Relaxed surfaces of ReW2 (I4/mmm)

Miller indices refer to the conventional cell with roughly a = 3.1 Å, c = 9.4 Å. A slab's termination, or an adsorbate's site, needn't be the most stable one. Unless it was free, the lattice is the bulk crystal's, which may come from another functional.

A (110) slab (4 Re and 8 W atoms), relaxed in r2SCAN:
12
Lattice="4.448 0 0 -2.224 4.7141 0 0 0 21.4121" pbc="T T F"
W 2.224 1.547 7.403
W 0 3.167 7.403
Re 0 0 7.51
Re 2.224 0 9.603
W 0 1.584 9.572
W 2.224 3.13 9.572
Re 0 0 11.809
W 2.224 1.584 11.84
W 0 3.13 11.84
Re 2.224 0 13.902
W 0 1.547 14.01
W 2.224 3.167 14.01

A (110) slab with H2O added as an adsorbate (2 H, 1 O, 12 Re and 24 W atoms), relaxed in r2SCAN with the first 18 atoms held:
39
Lattice="-6.6721 4.7141 0 -6.6721 -4.7141 0 0 0 21.4121" pbc="T T F"
W -11.12 -1.547 6.153
W -6.672 -1.547 6.153
W -2.224 -1.547 6.153
W -11.12 1.547 6.153
W -6.672 1.547 6.153
W -2.224 1.547 6.153
Re -8.896 0 6.26
Re -4.448 0 6.26
Re 0 0 6.26
W -6.672 -3.13 8.322
W -8.896 -1.584 8.322
W -4.448 -1.584 8.322
W -8.896 1.584 8.322
W -4.448 1.584 8.322
W -6.672 3.13 8.322
Re -11.12 0 8.353
Re -6.672 0 8.353
Re -2.224 0 8.353
Re -6.671 -4.713 10.567
W -8.879 -3.131 10.594
W -4.465 -3.129 10.591
W -6.674 -1.586 10.595
Re -8.894 0.003 10.56
Re -4.45 0.004 10.555
W -6.673 1.588 10.589
W -8.894 3.125 10.585
W -4.449 3.121 10.582
Re -11.133 -0.016 12.637
Re -2.204 -0.014 12.642
W -8.901 -1.536 12.739
W -4.44 -1.535 12.722
Re -6.674 0.01 12.665
W -8.907 1.541 12.759
W -4.441 1.543 12.751
W -6.672 3.143 12.767
W -6.681 -3.173 12.878
O -6.588 -3.094 15.125
H -6.374 -2.174 15.344
H -5.817 -3.629 15.366

A (110) slab with H2O added as an adsorbate (2 H, 1 O, 12 Re and 24 W atoms), relaxed in r2SCAN with the first 18 atoms held:
39
Lattice="-6.6721 4.7141 0 -6.6721 -4.7141 0 0 0 21.4121" pbc="T T F"
W -11.12 -1.547 6.153
W -6.672 -1.547 6.153
W -2.224 -1.547 6.153
W -11.12 1.547 6.153
W -6.672 1.547 6.153
W -2.224 1.547 6.153
Re -8.896 0 6.26
Re -4.448 0 6.26
Re 0 0 6.26
W -6.672 -3.13 8.322
W -8.896 -1.584 8.322
W -4.448 -1.584 8.322
W -8.896 1.584 8.322
W -4.448 1.584 8.322
W -6.672 3.13 8.322
Re -11.12 0 8.353
Re -6.672 0 8.353
Re -2.224 0 8.353
Re -8.895 0 10.548
W -8.889 -3.131 10.593
W -4.45 -3.115 10.598
W -6.669 -1.598 10.598
Re -4.456 0.006 10.564
W -6.675 1.592 10.578
W -8.902 3.132 10.594
W -4.444 3.123 10.579
Re -6.663 4.709 10.565
Re -11.11 -0.042 12.625
Re -6.681 0.043 12.625
Re -2.224 0.001 12.661
W -6.706 -3.15 12.796
W -4.412 -1.561 12.798
W -8.889 -1.538 12.763
W -8.903 1.54 12.764
W -4.45 1.55 12.76
W -6.669 3.165 12.76
O -5.557 -2.35 14.723
H -5.064 -2.99 15.261
H -6.054 -1.712 15.26

A (110) slab with NH3 added as an adsorbate (3 H, 1 N, 12 Re and 24 W atoms), relaxed in r2SCAN with the first 18 atoms held:
40
Lattice="-6.6721 4.7141 0 -6.6721 -4.7141 0 0 0 21.4121" pbc="T T F"
W -11.12 -1.547 6.153
W -6.672 -1.547 6.153
W -2.224 -1.547 6.153
W -11.12 1.547 6.153
W -6.672 1.547 6.153
W -2.224 1.547 6.153
Re -8.896 0 6.26
Re -4.448 0 6.26
Re 0 0 6.26
W -6.672 -3.13 8.322
W -8.896 -1.584 8.322
W -4.448 -1.584 8.322
W -8.896 1.584 8.322
W -4.448 1.584 8.322
W -6.672 3.13 8.322
Re -11.12 0 8.353
Re -6.672 0 8.353
Re -2.224 0 8.353
W -8.897 -3.122 10.584
W -4.449 -3.132 10.593
W -6.653 -1.584 10.594
W -2.244 -1.585 10.593
Re -8.898 -0.005 10.555
Re -4.449 0.001 10.561
W -6.672 1.592 10.584
W -4.449 3.127 10.589
Re -6.671 4.709 10.555
Re -6.654 0.015 12.641
Re -2.242 0.016 12.64
W -6.676 -3.175 12.733
Re -11.121 -0.01 12.664
W -8.893 1.538 12.731
W -8.888 -1.541 12.755
W -4.449 1.571 12.766
W -6.682 3.173 12.755
W -4.449 -1.542 12.91
N -4.439 -1.586 15.161
H -4.447 -2.54 15.505
H -5.259 -1.102 15.512
H -3.61 -1.115 15.507

A (110) slab with NH3 added as an adsorbate (3 H, 1 N, 12 Re and 24 W atoms), relaxed in r2SCAN with the first 18 atoms held:
40
Lattice="-6.6721 4.7141 0 -6.6721 -4.7141 0 0 0 21.4121" pbc="T T F"
W -11.12 -1.547 6.153
W -6.672 -1.547 6.153
W -2.224 -1.547 6.153
W -11.12 1.547 6.153
W -6.672 1.547 6.153
W -2.224 1.547 6.153
Re -8.896 0 6.26
Re -4.448 0 6.26
Re 0 0 6.26
W -6.672 -3.13 8.322
W -8.896 -1.584 8.322
W -4.448 -1.584 8.322
W -8.896 1.584 8.322
W -4.448 1.584 8.322
W -6.672 3.13 8.322
Re -11.12 0 8.353
Re -6.672 0 8.353
Re -2.224 0 8.353
W -8.894 -3.135 10.595
W -4.444 -3.134 10.584
W -6.675 -1.58 10.586
Re -8.895 0 10.57
Re -4.429 0 10.559
Re -0.021 0 10.562
W -6.675 1.58 10.586
W -8.894 3.135 10.595
W -4.444 3.134 10.584
W -6.666 -3.146 12.738
W -4.456 -1.577 12.725
Re -11.121 0 12.655
Re -6.665 0 12.66
W -4.456 1.577 12.725
W -6.666 3.146 12.738
W -8.893 -1.521 12.769
Re -2.212 0 12.785
W -8.893 1.521 12.769
N -2.311 0 15.049
H -1.849 -0.826 15.416
H -3.27 0 15.382
H -1.849 0.826 15.416

A (103) slab (4 Re and 8 W atoms), relaxed in r2SCAN:
12
Lattice="3.1452 0 0 -1.5726 6.6694 0 0 0 21.42" pbc="T T F"
W 0 2.209 7.407
W 0 6.656 7.382
Re 1.573 4.428 7.53
W 0 0.009 9.561
Re 1.573 2.201 9.589
W 0 4.44 9.595
Re 1.573 0.013 11.831
W 1.573 4.444 11.825
W 0 2.205 11.859
Re 0 4.456 13.89
W 0 0.006 14.013
W 1.573 2.228 14.038

A (103) slab with H2O added as an adsorbate (2 H, 1 O, 8 Re and 16 W atoms), relaxed in r2SCAN with the first 12 atoms held:
27
Lattice="6.2905 0 0 -1.5726 6.6694 0 0 0 21.42" pbc="T T F"
W 0 6.656 6.132
W 3.145 6.656 6.132
W 0 2.209 6.157
W 3.145 2.209 6.157
Re 1.573 4.428 6.28
Re 4.718 4.428 6.28
W 0 0.009 8.311
W 3.145 0.009 8.311
Re 1.573 2.201 8.339
Re 4.718 2.201 8.339
W 0 4.44 8.345
W 3.145 4.44 8.345
Re 1.573 0.002 10.589
Re 4.712 0.01 10.589
W 0.003 2.207 10.598
W 3.144 2.194 10.604
W 4.717 4.444 10.573
W 1.575 4.461 10.583
Re 3.168 4.446 12.633
Re -0.021 4.452 12.633
W 1.563 2.228 12.76
W 4.722 2.219 12.765
W -1.566 6.664 12.764
W 3.15 0.02 12.875
O 1.573 6.395 15.116
H 0.797 5.828 15.251
H 2.348 5.828 15.256

A (103) slab with NH3 added as an adsorbate (3 H, 1 N, 8 Re and 16 W atoms), relaxed in r2SCAN with the first 12 atoms held:
28
Lattice="6.2905 0 0 -1.5726 6.6694 0 0 0 21.42" pbc="T T F"
W 0 6.656 6.132
W 3.145 6.656 6.132
W 0 2.209 6.157
W 3.145 2.209 6.157
Re 1.573 4.428 6.28
Re 4.718 4.428 6.28
W 0 0.009 8.311
W 3.145 0.009 8.311
Re 1.573 2.201 8.339
Re 4.718 2.201 8.339
W 0 4.44 8.345
W 3.145 4.44 8.345
Re 1.569 0.014 10.583
Re 4.717 0.005 10.584
W -0.001 2.193 10.604
W 3.148 2.21 10.594
W 1.571 4.443 10.575
W 4.72 4.463 10.586
Re 0.022 4.451 12.634
Re 3.127 4.455 12.637
W 3.151 0.002 12.759
W 1.577 2.22 12.771
W 4.708 2.23 12.762
W 0.007 0.012 12.901
N 4.708 6.41 15.14
H 4.761 5.419 15.351
H 5.423 0.116 15.529
H 0.786 0.212 15.556

A (103) slab with NH3 added as an adsorbate (3 H, 1 N, 8 Re and 16 W atoms), relaxed in r2SCAN with the first 12 atoms held:
28
Lattice="6.2905 0 0 -1.5726 6.6694 0 0 0 21.42" pbc="T T F"
W 0 6.656 6.132
W 3.145 6.656 6.132
W 0 2.209 6.157
W 3.145 2.209 6.157
Re 1.573 4.428 6.28
Re 4.718 4.428 6.28
W 0 0.009 8.311
W 3.145 0.009 8.311
Re 1.573 2.201 8.339
Re 4.718 2.201 8.339
W 0 4.44 8.345
W 3.145 4.44 8.345
Re 4.72 0.012 10.569
W 0.002 2.229 10.608
W 3.143 2.201 10.598
W 1.578 4.45 10.594
W 4.715 4.439 10.593
Re -0.006 6.657 10.576
W 3.174 0 12.724
W 6.269 0.009 12.719
Re 3.144 4.443 12.682
W 1.592 2.207 12.761
W 4.693 2.218 12.768
Re -0.001 4.428 12.761
N 0.002 4.534 15.025
H 0.038 5.495 15.349
H 0.808 4.036 15.39
H -0.848 4.104 15.378
